Relaxed structures from a DFT study of the 180° domain wall on (10-10) in wurtzite Al0.667Ga0.333N

They can include metastable forms and reference structures, such as a clean host or a free molecule. Learned potentials proposed many of the starting structures, and made any amorphous part.

The alloy with the wall at one place (Al72Ga36N108), relaxed in r2SCAN+rVV10:
216
Lattice="10.0968 0 0 0 9.3794 0 -0.0151 1.5618 24.4402" pbc="T T T"
N 2.774 2.305 0.934
N 7.831 2.302 0.935
N 2.76 8.467 0.931
N 7.789 8.5 0.901
Al 4.688 2.276 0.955
Al 9.747 2.284 0.95
N 2.773 5.382 0.995
Al 4.687 5.376 0.974
N 7.862 5.353 0.968
Al 9.778 5.377 0.958
Al 4.678 8.503 0.953
Ga 9.769 8.492 0.955
N 0.232 0.733 1.804
Ga 2.164 0.699 1.803
N 5.252 0.7 1.785
Ga 7.193 0.703 1.798
N 0.27 3.821 1.833
Al 2.16 3.826 1.823
N 5.316 3.822 1.831
Al 7.213 3.825 1.815
Al 2.175 6.94 1.837
N 5.25 6.944 1.834
Ga 7.2 6.936 1.829
N 0.282 6.907 1.866
Ga 4.681 0.688 3.643
Ga 9.725 0.688 3.648
Al 4.69 3.843 3.628
Al 9.736 3.846 3.625
N 2.794 3.864 3.607
N 7.837 3.867 3.603
N 2.777 6.947 3.643
Al 4.68 6.933 3.639
N 2.742 0.657 3.654
N 7.783 0.66 3.653
N 7.852 6.941 3.672
Al 9.746 6.931 3.653
N 0.227 2.305 4.521
Ga 2.172 2.275 4.542
Ga 7.2 2.282 4.532
N 0.262 5.379 4.548
Al 2.172 5.388 4.529
N 5.311 5.387 4.532
Al 7.221 5.388 4.538
Al 2.153 8.49 4.531
N 5.335 8.462 4.511
Al 7.223 8.486 4.543
N 5.247 2.304 4.555
N 0.26 8.468 4.559
N 2.805 5.352 6.309
Al 4.709 5.376 6.334
N 7.826 5.374 6.335
Al 9.734 5.382 6.34
N 2.74 8.539 6.313
Ga 4.685 8.492 6.338
N 7.84 8.471 6.328
Al 9.739 8.497 6.346
N 2.779 2.261 6.394
Al 4.678 2.282 6.353
N 7.81 2.305 6.365
Ga 9.746 2.274 6.366
Al 2.156 0.691 7.236
N 5.281 0.726 7.217
Ga 7.22 0.69 7.242
Al 2.18 3.834 7.241
N 5.309 3.828 7.243
Ga 2.155 6.938 7.235
Al 7.232 6.93 7.241
N 0.258 0.653 7.26
Al 7.208 3.841 7.251
N 0.281 3.874 7.278
N 0.199 6.937 7.253
N 5.325 6.905 7.266
N 2.73 0.65 9.027
N 2.826 3.833 9.006
Al 4.72 3.833 9.043
N 7.82 3.825 9.041
Al 9.724 3.837 9.048
N 7.84 6.909 9.031
Ga 4.676 0.695 9.054
N 7.861 0.727 9.071
Al 9.754 0.68 9.053
Al 4.707 6.932 9.051
Al 9.735 6.944 9.057
N 2.81 6.981 9.058
N 0.216 2.267 9.911
Ga 2.163 2.265 9.93
Al 7.22 2.271 9.941
N 5.316 5.385 9.95
Al 7.222 5.375 9.944
N 5.323 2.291 9.952
N 0.21 5.385 9.964
Ga 2.166 5.387 9.952
N 0.252 8.499 9.961
Al 2.159 8.501 9.953
N 5.278 8.474 9.97
Ga 7.223 8.506 9.955
N 2.833 2.26 11.744
Al 4.732 2.259 11.744
N 7.761 2.259 11.748
N 7.841 5.346 11.727
Al 4.71 5.384 11.743
N 2.787 8.476 11.736
Ga 9.711 2.256 11.76
N 2.814 5.413 11.78
Al 9.738 5.394 11.766
Al 4.688 8.508 11.76
N 7.865 8.543 11.787
Al 9.758 8.498 11.766
N 5.326 3.825 12.608
Al 7.22 3.821 12.65
Al 2.167 6.947 12.649
N 5.265 6.947 12.644
Ga 7.213 6.936 12.648
N 5.302 10.069 12.645
Ga 2.16 3.822 12.66
N 0.214 3.853 12.686
N 0.265 6.942 12.666
N 0.23 10.042 12.683
Ga 2.172 10.072 12.654
Al 7.208 10.082 12.65
N 2.809 6.945 14.427
Al 4.696 6.948 14.446
N 7.851 10.122 14.431
N 2.776 3.778 14.499
Ga 4.709 3.809 14.456
N 7.828 3.814 14.451
Al 9.725 3.817 14.489
N 7.878 6.904 14.47
Al 9.757 6.945 14.478
N 2.82 10.12 14.49
Al 4.704 10.083 14.453
Al 9.738 10.078 14.483
N 5.324 2.218 15.349
N 0.24 2.256 15.345
Al 7.233 2.265 15.331
N 5.334 5.418 15.293
Al 7.246 5.371 15.327
Ga 2.206 8.519 15.348
N 5.26 8.512 15.285
Ga 7.248 8.513 15.301
Al 2.162 2.251 15.362
N 0.197 5.379 15.357
Ga 2.186 5.382 15.352
N 0.205 8.515 15.355
Al 0.336 2.259 17.237
N 2.253 2.259 17.243
Al 5.388 2.253 17.231
N 7.308 2.291 17.215
N 7.352 5.345 17.202
Al 0.328 5.373 17.236
Ga 5.368 5.37 17.232
Al 0.345 8.518 17.238
Ga 5.336 8.528 17.228
N 7.309 8.514 17.226
N 2.244 5.375 17.295
N 2.258 8.515 17.292
Al 2.868 3.806 18.106
N 4.756 3.775 18.118
Al 7.921 3.816 18.095
N 9.808 3.813 18.077
Al 2.843 6.942 18.125
N 4.722 6.942 18.105
Ga 7.935 6.935 18.097
N 9.871 6.948 18.076
Al 2.854 10.092 18.12
N 4.746 10.124 18.134
Ga 7.931 10.087 18.108
N 9.879 10.079 18.122
Ga 0.363 3.814 19.92
N 2.313 3.81 19.918
Al 5.38 3.804 19.915
N 7.285 3.852 19.883
N 2.306 6.945 19.94
Ga 0.356 6.952 19.934
Ga 5.391 6.951 19.929
N 7.263 10.043 19.935
Al 0.364 10.075 19.928
N 2.262 10.085 19.926
Al 5.37 10.089 19.925
N 7.342 6.947 19.956
N 9.861 2.224 20.842
Al 2.877 2.254 20.827
N 4.786 2.259 20.834
Ga 7.909 2.262 20.819
N 4.757 5.343 20.799
Al 2.871 5.374 20.811
Al 7.917 5.372 20.802
Al 2.858 8.524 20.809
Al 7.927 8.517 20.805
N 4.743 8.55 20.802
N 9.821 8.551 20.831
N 9.806 5.377 20.858
Al 0.355 2.262 22.642
N 2.247 2.26 22.628
Al 5.383 2.259 22.644
N 2.235 5.338 22.593
N 7.337 5.338 22.594
Al 0.346 5.372 22.643
Ga 5.397 5.364 22.636
Al 0.345 8.518 22.625
Ga 5.392 8.529 22.637
N 7.333 8.546 22.593
N 2.232 8.553 22.594
N 7.274 2.265 22.669
Al 2.851 3.814 23.491
N 4.764 3.785 23.52
Al 7.918 3.812 23.497
N 9.841 3.816 23.503
Ga 2.817 6.947 23.488
N 4.808 6.945 23.543
Ga 7.917 6.945 23.476
N 9.917 6.95 23.513
Al 2.844 10.08 23.49
N 4.76 10.111 23.518
Al 7.914 10.084 23.476
N 9.829 10.077 23.454
